Relaxed point defects in Sr2ZnMgSb2F2 (P-4m2)

Each is one defect in a periodic cell, named by the atoms that it adds and removes. Nearby atoms may have rearranged, and its site needn't be the most stable one. Unless it was free, the lattice is the bulk crystal's, which may come from another functional.

F in place of one Mg atom (F13Mg5Sb12Sr12Zn6, charge -3), relaxed in r2SCAN:
48
Lattice="-4.3619 8.7239 0 0 -4.3619 -9.5114 -8.7239 -8.7239 0" pbc="T T T"
F -4.46 -0.025 -9.495
Sr -8.763 -10.938 -8.234
Sr -8.776 -6.491 -8.24
Sr -4.394 -6.526 -8.242
Sr -8.779 -2.199 -8.243
Sr -4.413 -2.24 -8.227
Sr -4.421 2.215 -8.215
Sb -6.602 -8.703 -6.562
Sb -11 -4.347 -6.613
Sb -2.236 -0.024 -6.552
Sb -2.159 -4.38 -6.547
Sb -6.691 -4.34 -6.46
Sb -6.561 0.012 -6.541
Mg -4.38 -4.377 -4.889
Mg -8.8 -8.75 -4.776
Zn -6.593 -6.543 -4.794
Zn -11.147 -2.291 -4.812
Zn -2.117 -2.317 -4.81
Zn -6.578 -2.163 -4.755
Mg -8.765 0.032 -4.831
Mg -4.386 -0.007 -4.758
Zn -6.461 2.302 -4.774
Zn -2.405 2.314 -4.818
Mg -9.032 -4.342 -4.585
F -10.65 -4.367 -3.465
Sb -4.367 -2.239 -3.083
Sb -8.742 2.209 -3.089
Sb -4.459 6.511 -3.065
Sb -8.632 -6.626 -3.04
Sb -8.667 -2.045 -3.038
Sb -4.429 2.162 -3.048
Sr -6.551 0.013 -1.361
Sr -2.21 -0.006 -1.367
Sr -6.553 4.35 -1.358
Sr -6.592 -4.343 -1.32
Sr -10.955 -0.008 -1.327
Sr -11 -4.368 -1.213
F -8.737 0.019 -0.071
F -6.564 -6.512 -0.041
F -8.76 -4.356 -0.023
F -4.398 -4.369 -0.049
F -10.951 -2.153 -0.025
F -2.23 -2.18 -0.045
F -6.557 -2.146 -0.022
F -4.417 -0.042 -0.039
F -0.062 -0.006 -0.046
F -2.223 2.148 -0.019
F -6.581 2.177 -0.034

F in place of one Mg atom (F13Mg5Sb12Sr12Zn6, charge +2, atomic moments summing to 0.4 μB), loosely relaxed in r2SCAN:
48
Lattice="-4.3619 8.7239 0 0 -4.3619 -9.5114 -8.7239 -8.7239 0" pbc="T T T"
F -10.856 -6.556 -9.474
F -6.584 -6.552 -9.479
F -2.126 -6.463 -9.485
F -2.161 -2.19 -9.453
F -6.54 -2.123 -9.481
F -8.714 -8.803 -9.426
F -10.878 -2.231 -9.406
F -8.69 -4.406 -9.341
Sr -4.393 -6.57 -8.371
Sr -4.381 -2.053 -8.28
Sr -8.703 -6.63 -8.162
Sr -8.693 -2.154 -8.183
Sr -4.312 2.264 -8.157
Sr -8.69 -11.034 -8.138
F -5.156 4.34 -7.147
Sb -6.514 -8.751 -6.454
Sb -2.153 -0.017 -6.473
Sb -6.575 0.066 -6.481
Sb -6.203 -4.371 -6.357
Sb -2.897 -4.375 -6.406
Sb -10.768 -4.417 -6.319
Mg -8.703 -8.89 -4.789
Zn -10.755 -2.236 -4.752
Zn -2.343 -2.224 -4.791
Mg -4.373 0.188 -4.821
Zn -10.809 -6.575 -4.721
Zn -6.511 -2.074 -4.697
Mg -8.705 -0.003 -4.71
Zn -6.715 2.257 -4.732
Zn -6.482 -6.649 -4.647
Mg -8.563 -4.456 -4.633
Mg -4.522 -4.277 -4.156
Sb -4.374 5.865 -3.55
Sb -4.391 2.754 -3.38
Sb -8.684 -6.739 -2.991
Sb -8.667 -2.203 -2.968
Sb -4.362 -1.885 -2.908
Sb -8.733 2.092 -2.85
Sr -10.842 -4.37 -1.179
Sr -6.596 -4.439 -1.156
Sr -10.812 -0.043 -1.186
Sr -6.598 0.022 -1.174
Sr -2.16 0.051 -1.198
Sr -6.532 4.422 -1.181
F -13.015 -0.098 -0.139
F -4.397 0.117 -0.078
F -8.745 4.33 -0.009
F -4.343 4.445 -0.003

F in place of one Mg atom (F13Mg5Sb12Sr12Zn6, charge -2, atomic moments summing to 0.5 μB), relaxed in r2SCAN:
48
Lattice="-4.3619 8.7239 0 0 -4.3619 -9.5114 -8.7239 -8.7239 0" pbc="T T T"
F -8.729 -13.005 -9.464
F -6.511 -10.845 -9.458
F -6.586 -6.491 -9.5
F -8.677 -4.335 -9.502
F -4.312 -4.321 -9.477
F -6.494 -2.171 -9.501
F -2.126 -2.116 -9.482
F -8.678 -0.03 -9.492
F -8.721 -8.697 -9.447
F -10.854 -6.497 -9.438
F -4.336 0.014 -9.44
Sr -4.324 -6.525 -8.345
Sr -8.72 -6.488 -8.159
Sr -8.675 -2.172 -8.186
Sr -4.297 -2.175 -8.167
Sr -4.406 2.245 -8.215
Sr -8.71 -10.863 -8.135
F -6.594 2.269 -7.44
Sb -6.497 -8.69 -6.471
Sb -10.952 -4.316 -6.483
Sb -6.493 -4.36 -6.439
Sb -2.165 0.042 -6.37
Sb -6.487 -0.242 -6.33
Sb -1.994 -4.03 -6.227
Mg -8.758 -4.309 -4.803
Mg -4.28 -4.286 -4.759
Zn -11.004 -2.254 -4.76
Mg -8.663 -8.701 -4.694
Zn -6.485 -6.511 -4.719
Mg -8.685 0 -4.717
Zn -2.271 2.347 -4.746
Zn -6.364 2.455 -4.654
Zn -6.517 -2.257 -4.554
Mg -4.347 0.021 -4.625
Zn -2.069 -2.097 -4.446
Sb -8.678 -6.466 -3.017
Sb -8.764 -2.192 -2.961
Sb -8.682 2.216 -3.007
Sb -4.288 2.275 -2.983
Sb -4.369 -2.193 -2.867
Sb -4.221 6.575 -2.947
Sr -6.497 0.048 -1.277
Sr -2.125 0.086 -1.326
Sr -6.452 4.349 -1.332
Sr -10.893 -4.318 -1.24
Sr -6.54 -4.341 -1.232
Sr -10.892 0.046 -1.198
F -2.085 -2.144 -0.374

F in place of one Zn atom (F13Mg6Sb12Sr12Zn5, charge -1), relaxed in r2SCAN:
48
Lattice="-4.3619 8.7239 0 0 -4.3619 -9.5114 -8.7239 -8.7239 0" pbc="T T T"
F -4.406 -4.343 -9.46
F -2.249 -6.541 -9.436
F -6.563 -2.198 -9.421
F -2.149 -2.122 -9.383
F -8.767 -0.024 -9.449
Sr -8.685 -6.523 -8.295
Sr -4.328 2.206 -8.336
Sr -8.628 -10.914 -8.188
Sr -4.384 -2.155 -8.178
Sr -4.41 -6.539 -8.149
Sr -8.787 -2.204 -8.133
Sb -2.201 0.131 -6.67
Sb -10.914 -4.478 -6.613
Sb -2.1 -4.492 -6.582
Sb -6.567 -4.352 -6.483
Sb -6.534 0.084 -6.524
Sb -6.619 -8.69 -6.44
Zn -2.198 -2.186 -5.425
Zn -6.632 -2.131 -5.004
Mg -8.826 -8.759 -4.77
Zn -10.916 -6.516 -4.784
Zn -6.594 -6.512 -4.76
Mg -4.308 -4.372 -4.836
Mg -4.324 0.077 -4.813
Mg -8.899 -4.209 -4.721
Mg -8.794 -0.061 -4.747
Zn -6.496 2.229 -4.693
Mg -4.019 4.62 -4.534
F -11.456 -3.401 -3.287
Sb -8.736 -6.528 -3.053
Sb -4.006 -2.146 -3.109
Sb -1.053 -2.128 -3.051
Sb -8.721 2.216 -3.051
Sb -8.305 -2.14 -2.97
Sb -4.356 2.204 -3.018
Sr -10.831 0.031 -1.352
Sr -10.826 -4.392 -1.267
Sr -6.498 -4.37 -1.265
Sr -6.503 0.045 -1.255
Sr -2.224 0.117 -1.078
Sr -6.598 4.285 -1.126
F -10.914 -2.152 -0.236
F -13.032 0.008 -0.086
F -4.361 4.352 -0.063
F -8.645 -4.379 -0.009
F -6.458 -2.141 -0.002
F -8.713 0.031 -0.032
F -10.866 2.164 -0.022

F in place of one Zn atom (F13Mg6Sb12Sr12Zn5, charge -3), loosely relaxed in r2SCAN:
48
Lattice="-4.3619 8.7239 0 0 -4.3619 -9.5114 -8.7239 -8.7239 0" pbc="T T T"
F -2.249 -6.494 -9.451
F -4.367 -4.314 -9.499
Sr -8.691 -6.497 -8.327
Sr -4.374 2.205 -8.286
Sr -8.687 -10.904 -8.236
Sr -4.383 -6.47 -8.166
Sr -4.374 -2.167 -8.205
Sr -8.76 -2.134 -8.243
Sb -10.896 -4.458 -6.788
Sb -6.557 -8.652 -6.604
Sb -6.641 -4.228 -6.465
Sb -2.146 -0.086 -6.534
Sb -6.574 0.028 -6.493
Sb -2.089 -4.332 -6.435
Zn -10.842 -6.607 -4.961
Zn -6.611 -6.461 -4.886
Mg -8.589 -8.852 -4.775
Mg -4.379 -4.297 -4.842
Mg -8.876 -0.078 -4.769
Mg -4.346 -0.015 -4.823
Zn -6.539 2.218 -4.762
Zn -2.13 -2.201 -4.688
Zn -6.59 -2.132 -4.676
Mg -9.168 -4.097 -4.624
Mg -3.892 4.604 -4.623
F -10.895 -4.062 -3.636
Sb -8.701 -6.54 -3.154
Sb -4.355 -2.152 -3.057
Sb -8.768 2.241 -3.12
Sb -4.344 2.173 -3.136
Sb -8.572 -2.032 -2.871
Sb -4.516 6.672 -2.876
Sr -10.909 -4.349 -1.292
Sr -6.535 -4.287 -1.324
Sr -10.911 0.012 -1.297
Sr -2.211 0.047 -1.318
Sr -6.504 0.086 -1.339
Sr -6.556 4.414 -1.328
F -6.539 -6.481 -0.08
F -10.905 -2.203 -0.074
F -8.682 0.095 -0.062
F -8.711 -4.379 -0.048
F -4.357 -4.319 -0.042
F -6.453 -2.058 -0.007
F -0.055 0.049 -0.043
F -2.184 2.199 -0.006
F -6.535 2.253 -0.036
F -4.404 4.338 -0.003

Sb in place of one F atom (F11Mg6Sb13Sr12Zn6, charge -2), loosely relaxed in r2SCAN:
48
Lattice="-4.3619 8.7239 0 0 -4.3619 -9.5114 -8.7239 -8.7239 0" pbc="T T T"
F -11.031 -6.549 -9.507
F -8.526 -4.52 -9.507
F -0.166 -4.518 -9.501
F -4.335 -4.405 -9.499
F -6.301 -2.266 -9.506
F -2.268 -2.206 -9.477
F -4.372 -0.037 -9.476
Sb -6.49 -10.521 -9.337
F -8.075 -0.034 -9.221
Sr -4.346 -6.637 -8.331
Sr -8.688 -6.538 -8.221
Sr -4.414 2.124 -8.192
Sr -4.319 -2.237 -8.123
Sr -9.079 -11.166 -7.975
Sr -8.226 -2.254 -8.009
Sb -6.553 -8.784 -6.798
Sb -10.933 -4.468 -6.608
Sb -2.165 0.003 -6.507
Sb -2.269 -4.502 -6.4
Sb -6.486 0.062 -6.364
Sb -6.476 -4.502 -6.337
Zn -10.964 -2.168 -5.067
Mg -8.592 -8.605 -4.833
Zn -10.879 -6.526 -4.77
Mg -8.825 -4.431 -4.796
Zn -2.191 -2.193 -4.813
Zn -6.536 -2.143 -4.766
Mg -8.885 0.271 -4.845
Mg -4.329 4.268 -4.799
Mg -4.297 0.039 -4.729
Mg -4.354 -4.508 -4.591
Zn -6.574 -6.675 -4.527
Zn -6.659 2.128 -4.498
Sb -8.903 -2.035 -3.31
Sb -4.338 6.551 -3.184
Sb -4.308 -2.167 -3.049
Sb -4.324 2.175 -2.981
Sb -8.874 -6.536 -2.933
Sb -8.756 2.225 -2.696
Sr -6.903 -3.926 -1.77
Sr -10.987 -4.336 -1.294
Sr -10.961 -0.14 -1.297
Sr -6.503 0.021 -1.34
Sr -2.199 -0.024 -1.317
Sr -6.437 4.355 -1.343
F -8.91 -3.894 -0.308
F -6.48 -2.119 -0.128
F -6.484 6.561 -0.067

Sb in place of one F atom (F11Mg6Sb13Sr12Zn6, charge -1, atomic moments summing to 0.4 μB), loosely relaxed in r2SCAN:
48
Lattice="-4.3619 8.7239 0 0 -4.3619 -9.5114 -8.7239 -8.7239 0" pbc="T T T"
F -11.021 -6.55 -9.486
F -0.147 -4.492 -9.484
F -4.332 -4.413 -9.506
F -2.254 -2.214 -9.502
F -4.37 -0.043 -9.48
Sb -6.51 -10.401 -9.236
F -8.079 -0.049 -9.245
Sr -4.344 -6.65 -8.362
Sr -8.7 -6.543 -8.231
Sr -4.322 -2.247 -8.164
Sr -4.411 2.121 -8.198
Sr -8.221 -2.253 -8.037
Sr -9.124 -11.189 -7.948
Sb -6.573 -8.766 -6.734
Sb -10.933 -4.434 -6.611
Sb -2.187 -0.011 -6.511
Sb -6.481 -4.489 -6.365
Sb -2.274 -4.55 -6.379
Sb -6.469 0.051 -6.381
Zn -10.976 -2.168 -5.021
Mg -8.833 0.199 -4.881
Mg -8.663 -8.663 -4.832
Zn -10.906 -6.523 -4.784
Mg -8.825 -4.404 -4.812
Zn -2.178 -2.215 -4.784
Mg -4.33 4.273 -4.782
Zn -6.549 -2.14 -4.743
Mg -4.294 0.016 -4.718
Zn -6.564 -6.58 -4.565
Mg -4.365 -4.457 -4.607
Zn -6.599 2.11 -4.511
Sb -8.919 -2.042 -3.281
Sb -4.328 6.543 -3.146
Sb -8.805 -6.552 -2.97
Sb -4.305 -2.174 -3.026
Sb -4.301 2.165 -2.97
Sb -8.789 2.177 -2.798
Sr -6.891 -3.924 -1.775
Sr -6.43 4.349 -1.352
Sr -10.983 -4.337 -1.292
Sr -6.504 0.012 -1.344
Sr -2.186 -0.031 -1.319
Sr -10.929 -0.105 -1.194
F -8.904 -3.881 -0.337
F -6.502 -2.115 -0.118
F -6.475 6.558 -0.067
F -8.567 -0.131 -0.002
F -6.316 2.096 -0.033

Sb in place of one Sr atom (F12Mg6Sb13Sr11Zn6, charge +1), relaxed in r2SCAN:
48
Lattice="-4.3619 8.7239 0 0 -4.3619 -9.5114 -8.7239 -8.7239 0" pbc="T T T"
F -10.897 -6.537 -9.454
Sr -4.38 -6.554 -8.299
Sr -8.709 -6.525 -8.265
Sr -8.696 -2.183 -8.303
Sr -4.421 -2.196 -8.298
Sr -4.386 2.139 -8.282
Sb -8.743 -10.932 -7.459
Sb -10.986 -4.267 -6.554
Sb -2.119 -4.24 -6.556
Sb -6.563 -0.009 -6.555
Sb -6.644 -8.84 -6.544
Sb -6.558 -4.373 -6.523
Sb -2.131 -0.104 -6.532
Zn -6.584 -6.507 -4.754
Mg -8.744 -4.296 -4.795
Mg -4.36 -4.318 -4.801
Zn -6.566 -2.187 -4.759
Mg -8.748 -0.055 -4.817
Mg -4.387 -0.088 -4.805
Zn -6.517 2.116 -4.796
Zn -2.209 2.167 -4.752
Mg -8.731 -8.725 -4.677
Mg -4.382 4.341 -4.697
Zn -10.912 -2.186 -4.61
Zn -2.198 -2.179 -4.567
Sb -8.701 2.173 -3.165
Sb -8.777 -6.49 -3.085
Sb -4.373 2.108 -3.099
Sb -8.711 -2.173 -3.025
Sb -4.416 -2.2 -3.011
Sb -4.357 6.527 -2.977
Sr -6.555 -0.016 -1.3
Sr -6.561 4.368 -1.293
Sr -10.863 -4.391 -1.179
Sr -6.594 -4.408 -1.216
Sr -10.946 0.017 -1.188
Sr -2.15 0.039 -1.188
F -10.634 2.174 -0.191
F -2.45 2.192 -0.15
F -8.725 -4.15 -0.093
F -6.551 2.182 -0.089
F -4.372 8.49 -0.103
F -4.356 -4.355 -0.029
F -6.526 -2.17 -0.005
F -2.22 -2.191 -0.004
F -8.704 -0.028 -0.023
F -4.4 -0.039 -0.016
F -4.411 4.357 -0.027

Sb in place of one Sr atom (F12Mg6Sb13Sr11Zn6, charge -1), loosely relaxed in r2SCAN:
48
Lattice="-4.3619 8.7239 0 0 -4.3619 -9.5114 -8.7239 -8.7239 0" pbc="T T T"
F -2.231 -6.568 -9.498
F -6.568 -2.212 -9.498
F -4.424 -0.033 -9.506
Sr -8.73 -6.549 -8.331
Sr -4.386 -6.515 -8.315
Sr -8.748 -2.21 -8.255
Sr -4.384 2.13 -8.273
Sr -4.397 -2.194 -8.219
Sb -8.099 -10.883 -7.073
Sb -6.519 -8.466 -6.597
Sb -10.881 -4.562 -6.587
Sb -2.166 -4.33 -6.601
Sb -6.559 -0.056 -6.564
Sb -2.168 0.051 -6.477
Sb -6.552 -4.412 -6.443
Zn -6.584 2.184 -4.928
Mg -8.698 -8.761 -4.757
Mg -8.782 -4.399 -4.761
Mg -4.305 -4.361 -4.801
Zn -6.578 -2.191 -4.764
Zn -2.208 -2.174 -4.764
Mg -8.746 0.019 -4.836
Mg -4.4 -0.023 -4.791
Mg -4.398 4.371 -4.806
Zn -6.561 -6.487 -4.559
Zn -11.09 -2.244 -4.62
Zn -2.252 2.096 -4.599
Sb -8.835 -2.158 -3.136
Sb -8.639 2.175 -3.084
Sb -4.498 2.168 -3.08
Sb -8.785 -6.549 -2.975
Sb -4.399 -2.196 -3.041
Sb -4.494 6.503 -2.955
Sr -6.585 -4.396 -1.254
Sr -6.563 0.006 -1.334
Sr -10.906 -4.411 -1.222
Sr -10.978 0.009 -1.223
Sr -6.579 4.338 -1.24
Sr -2.157 0.051 -1.14
F -10.516 2.173 -0.324
F -8.733 -4.103 -0.214
F -10.927 -2.208 -0.052
F -6.531 -2.133 -0.112
F -2.498 2.205 -0.146
F -4.372 8.449 -0.122
F -4.375 -4.357 -0.004
F -8.704 -0.037 -0.041
F -4.439 -0.004 -0.011

Sb in place of one Sr atom (F12Mg6Sb13Sr11Zn6, charge -3), loosely relaxed in r2SCAN:
48
Lattice="-4.3619 8.7239 0 0 -4.3619 -9.5114 -8.7239 -8.7239 0" pbc="T T T"
F -2.236 -6.586 -9.508
F -10.903 -6.548 -9.506
F -8.678 -4.394 -9.489
F -6.55 -2.19 -9.479
F -8.698 0.008 -9.492
F -4.416 -0.001 -9.506
Sr -4.388 -6.555 -8.244
Sr -8.728 -6.534 -8.217
Sr -8.715 -2.195 -8.17
Sr -4.355 -2.189 -8.227
Sr -4.378 2.133 -8.232
Sb -8.871 -10.946 -7.405
Sb -2.209 -4.433 -6.66
Sb -6.584 -8.675 -6.568
Sb -10.935 -4.426 -6.545
Sb -6.545 -0.043 -6.505
Sb -2.196 0.092 -6.519
Sb -6.537 -4.377 -6.441
Zn -2.061 -2.184 -4.915
Mg -4.413 4.412 -4.861
Mg -8.738 -8.784 -4.785
Mg -4.286 -4.35 -4.767
Zn -10.973 -2.208 -4.845
Mg -8.783 0.008 -4.807
Mg -4.334 0.003 -4.754
Zn -6.582 2.158 -4.815
Zn -6.525 -6.557 -4.692
Mg -8.79 -4.409 -4.737
Zn -6.553 -2.189 -4.695
Zn -2.193 2.214 -4.596
Sb -8.768 -2.156 -3.072
Sb -4.493 2.208 -3.065
Sb -8.671 -6.581 -2.967
Sb -4.354 -2.177 -3.027
Sb -8.672 2.169 -3.035
Sb -4.363 6.501 -3.014
Sr -6.556 -0.003 -1.302
Sr -6.557 4.358 -1.268
Sr -10.863 -4.379 -1.236
Sr -6.573 -4.39 -1.2
Sr -2.157 0.015 -1.208
Sr -10.949 0.032 -1.136
F -2.615 2.192 -0.332
F -8.723 -4.032 -0.195
F -10.482 2.197 -0.22
F -4.394 8.353 -0.191
F -6.514 -2.137 -0.013
F -4.432 -0.038 -0.002

Sb in place of one Sr atom (F12Mg6Sb13Sr11Zn6, charge -2, atomic moments summing to 0.5 μB), relaxed in r2SCAN:
48
Lattice="-4.3619 8.7239 0 0 -4.3619 -9.5114 -8.7239 -8.7239 0" pbc="T T T"
F -4.405 -8.708 -9.504
F -6.574 -2.21 -9.475
Sr -8.75 -6.56 -8.368
Sr -4.391 -6.481 -8.324
Sr -4.391 2.121 -8.273
Sr -8.784 -2.212 -8.247
Sr -4.402 -2.185 -8.191
Sb -7.627 -10.83 -6.995
Sb -2.189 -4.371 -6.624
Sb -6.581 -0.026 -6.571
Sb -6.531 -8.145 -6.549
Sb -10.873 -4.837 -6.502
Sb -2.195 0.006 -6.469
Sb -6.579 -4.352 -6.439
Zn -2.211 -2.211 -4.875
Zn -6.605 2.195 -4.943
Mg -4.402 4.353 -4.875
Mg -8.689 -8.782 -4.818
Mg -4.311 -4.363 -4.803
Zn -6.566 -2.161 -4.803
Mg -4.423 -0.004 -4.779
Mg -8.771 0.059 -4.846
Mg -8.794 -4.446 -4.738
Zn -6.567 -6.39 -4.482
Zn -11.076 -2.299 -4.528
Zn -2.261 1.982 -4.532
Sb -8.809 -2.145 -3.133
Sb -4.546 2.184 -3.053
Sb -4.388 -2.185 -3.039
Sb -8.618 2.191 -3.049
Sb -4.543 6.477 -2.991
Sb -8.786 -6.587 -2.928
Sr -6.589 -4.385 -1.274
Sr -10.985 -0.006 -1.256
Sr -6.571 0.027 -1.34
Sr -10.923 -4.431 -1.247
Sr -6.596 4.334 -1.236
Sr -2.16 0.052 -1.141
F -10.498 2.168 -0.398
F -8.743 -4.136 -0.219
F -10.948 -2.226 -0.099
F -6.543 -2.116 -0.141
F -2.512 2.205 -0.136
F -4.367 8.443 -0.122
F -2.237 -2.207 -0.002
F -8.726 -0.029 -0.039
F -4.455 0.017 -0.026
F -4.432 4.322 0

Sr in place of one F atom (F11Mg6Sb12Sr13Zn6, charge +1), relaxed in r2SCAN:
48
Lattice="-4.3619 8.7239 0 0 -4.3619 -9.5114 -8.7239 -8.7239 0" pbc="T T T"
F -8.736 -8.784 -9.505
F -6.492 -2.158 -9.497
Sr -8.738 -11.217 -9.387
Sr -8.751 -6.558 -8.282
Sr -4.331 -2.185 -8.269
Sr -4.336 2.133 -8.334
Sr -4.335 -6.519 -8.242
Sr -8.576 -2.093 -8.208
Sb -10.93 -4.047 -7.108
Sb -6.596 -4.383 -6.554
Sb -2.124 -4.347 -6.553
Sb -6.499 0.058 -6.568
Sr -8.816 -10.606 -6.539
Sb -6.47 -8.515 -6.458
Sb -2.238 0.287 -6.247
Mg -9.015 -4.527 -4.994
Mg -4.363 -4.381 -4.861
Zn -6.565 -2.212 -4.944
Zn -10.668 -2.141 -4.905
Mg -4 4.084 -4.917
Mg -8.612 0.052 -4.763
Zn -6.504 2.236 -4.794
Zn -6.396 -6.412 -4.738
Zn -2.375 -2.17 -4.65
Mg -4.484 0.059 -4.692
Mg -8.627 -8.399 -4.552
Zn -10.813 -6.433 -4.32
Sb -4.29 6.466 -3.313
Sb -8.653 -2.3 -3.199
Sb -4.486 -2.222 -3.079
Sb -8.617 2.224 -3.022
Sb -4.474 2.16 -2.923
Sb -8.357 -6.396 -2.839
Sr -10.941 -4.372 -1.488
Sr -10.718 -0.287 -1.497
Sr -2.358 -0.188 -1.487
Sr -6.452 -4.199 -1.336
Sr -6.516 4.352 -1.306
Sr -6.528 0.001 -1.246
F -4.437 8.342 -0.44
F -2.312 2.133 -0.206
F -10.868 -2.314 -0.119
F -2.207 -2.221 -0.094
F -8.681 -0.098 -0.142
F -4.312 4.348 -0.051
F -4.365 -4.366 -0.026
F -6.532 -2.156 -0.021
F -4.359 -0.043 -0.037

Sr in place of one F atom (F11Mg6Sb12Sr13Zn6, charge +3), loosely relaxed in r2SCAN:
48
Lattice="-4.3619 8.7239 0 0 -4.3619 -9.5114 -8.7239 -8.7239 0" pbc="T T T"
F -6.895 -11.189 -9.492
F -4.424 -8.754 -9.487
F -6.61 -6.538 -9.477
F -6.558 -2.205 -9.458
F -6.101 2.555 -9.489
F -8.881 -8.602 -9.427
F -11.284 -6.143 -9.425
F -4.254 -0.154 -9.434
Sr -4.357 4.345 -9.443
Sr -4.413 -6.536 -8.236
Sr -8.842 -6.405 -8.24
Sr -4.37 -2.331 -8.222
Sr -8.798 -2.214 -8.226
Sr -8.747 -10.398 -7.785
Sr -4.338 1.687 -7.787
Sb -2.09 -4.309 -6.553
Sb -6.609 -0.1 -6.569
Sb -6.591 -4.414 -6.522
Sb -11.022 -4.332 -6.463
Sb -6.507 -8.614 -6.394
Sb -2.224 -0.029 -6.221
Mg -4.342 -4.358 -4.899
Zn -6.541 2.192 -4.948
Mg -8.78 -4.42 -4.802
Zn -6.601 -2.29 -4.815
Zn -10.924 -2.141 -4.735
Mg -4.567 -0.089 -4.688
Mg -8.653 0 -4.744
Mg -4.404 4.447 -4.666
Mg -8.671 -8.661 -4.648
Zn -6.513 -6.458 -4.643
Zn -2.186 -2.233 -4.57
Zn -2.253 2.225 -4.625
Sb -8.715 -2.238 -3.067
Sb -4.519 2.221 -3.058
Sb -8.567 2.268 -3.1
Sb -4.481 -2.31 -3.031
Sb -8.738 -6.53 -2.936
Sb -4.33 6.604 -2.905
Sr -2.621 -0.021 -1.755
Sr -10.497 0.107 -1.777
Sr -10.925 -4.364 -1.335
Sr -6.625 -4.365 -1.197
Sr -6.58 -0.017 -1.241
Sr -6.516 4.355 -1.147
F -4.39 -0.065 -0.063
F -8.774 0.039 -0.067
F -1.773 1.734 -0.024

Sr in place of one F atom (F11Mg6Sb12Sr13Zn6, charge +2, atomic moments summing to 0.2 μB), relaxed in r2SCAN:
48
Lattice="-4.3619 8.7239 0 0 -4.3619 -9.5114 -8.7239 -8.7239 0" pbc="T T T"
Sr -8.756 -10.96 -9.476
Sr -8.716 -6.555 -8.298
Sr -4.332 -6.546 -8.26
Sr -4.337 -2.173 -8.312
Sr -4.35 2.172 -8.329
Sr -8.687 -2.184 -8.239
Sb -6.495 -4.373 -6.602
Sb -6.512 0.038 -6.603
Sr -8.645 -10.877 -6.525
Sb -6.462 -8.641 -6.483
Sb -10.847 -4.439 -6.491
Sb -2.172 -4.397 -6.542
Sb -2.177 0.085 -6.454
Zn -6.493 -2.169 -4.959
Mg -8.615 -4.339 -4.85
Zn -6.418 -6.474 -4.786
Mg -4.362 -4.385 -4.811
Mg -8.606 0.041 -4.785
Mg -4.419 0.03 -4.812
Zn -6.541 2.139 -4.768
Mg -8.669 -8.482 -4.681
Zn -10.648 -2.176 -4.677
Zn -2.373 -2.177 -4.737
Mg -4.377 4.11 -4.714
Zn -2.174 2.204 -4.624
Sb -4.353 6.532 -3.234
Sb -8.555 -2.174 -3.086
Sb -4.434 -2.184 -3.096
Sb -8.597 -6.41 -3.026
Sb -4.406 2.094 -2.962
Sb -8.682 2.2 -3.021
Sr -11.005 -4.249 -1.469
Sr -10.755 -0.189 -1.493
Sr -2.311 -0.165 -1.45
Sr -6.409 -4.195 -1.392
Sr -6.548 4.348 -1.284
Sr -6.541 0.009 -1.227
F -2.333 2.19 -0.278
F -4.373 8.523 -0.317
F -8.745 -4.251 -0.198
F -10.889 -2.199 -0.089
F -2.185 -2.197 -0.081
F -4.345 4.382 -0.078
F -6.506 -2.16 -0.014
F -8.739 -0.024 -0.045
F -4.346 -0.04 -0.043
F -6.531 2.2 0
F -8.722 4.346 -0.027

Sr in place of one Sb atom (F12Mg6Sb11Sr13Zn6, charge +1), loosely relaxed in r2SCAN:
48
Lattice="-4.3619 8.7239 0 0 -4.3619 -9.5114 -8.7239 -8.7239 0" pbc="T T T"
F -8.655 -8.778 -9.5
F -4.41 -8.743 -9.464
F -6.536 -6.534 -9.494
F -8.653 -4.374 -9.463
F -4.444 -4.332 -9.487
F -10.857 -2.165 -9.5
F -6.552 -2.187 -9.454
F -2.18 -2.168 -9.48
Sr -8.678 -10.933 -8.21
Sr -8.665 -6.568 -8.175
Sr -4.425 -6.532 -8.186
Sr -8.729 -2.193 -8.091
Sr -4.387 -2.177 -8.145
Sr -4.343 2.194 -8.024
Sb -2.187 -4.354 -6.571
Sb -2.209 -0.008 -6.562
Sb -6.526 -8.759 -6.505
Sb -10.87 -4.372 -6.544
Sb -6.55 -4.373 -6.474
Sb -6.532 0.021 -6.535
Zn -10.912 -6.557 -4.875
Zn -6.517 2.236 -4.857
Mg -8.74 -9.095 -4.844
Zn -6.554 -6.609 -4.812
Mg -8.744 -4.441 -4.762
Mg -4.327 -4.298 -4.796
Zn -6.538 -2.189 -4.777
Mg -8.722 -0.07 -4.793
Mg -4.35 0.056 -4.777
Mg -4.357 4.739 -4.835
Zn -2.052 -2.168 -4.483
Zn -11.037 -2.192 -4.437
Sb -8.739 -6.808 -3.106
Sb -8.689 2.179 -3.127
Sb -4.371 2.421 -3.132
Sb -8.631 -2.251 -3.043
Sb -4.427 -2.103 -3.044
Sr -4.367 6.565 -1.908
Sr -10.656 -4.524 -1.318
Sr -6.512 -4.356 -1.276
Sr -6.556 0.003 -1.279
Sr -10.636 0.16 -1.288
Sr -2.441 0.172 -1.304
Sr -6.767 4.191 -1.261
F -11.096 -2.185 -0.406
F -1.989 -2.163 -0.399
F -4.367 4.647 -0.371
F -4.358 8.465 -0.349
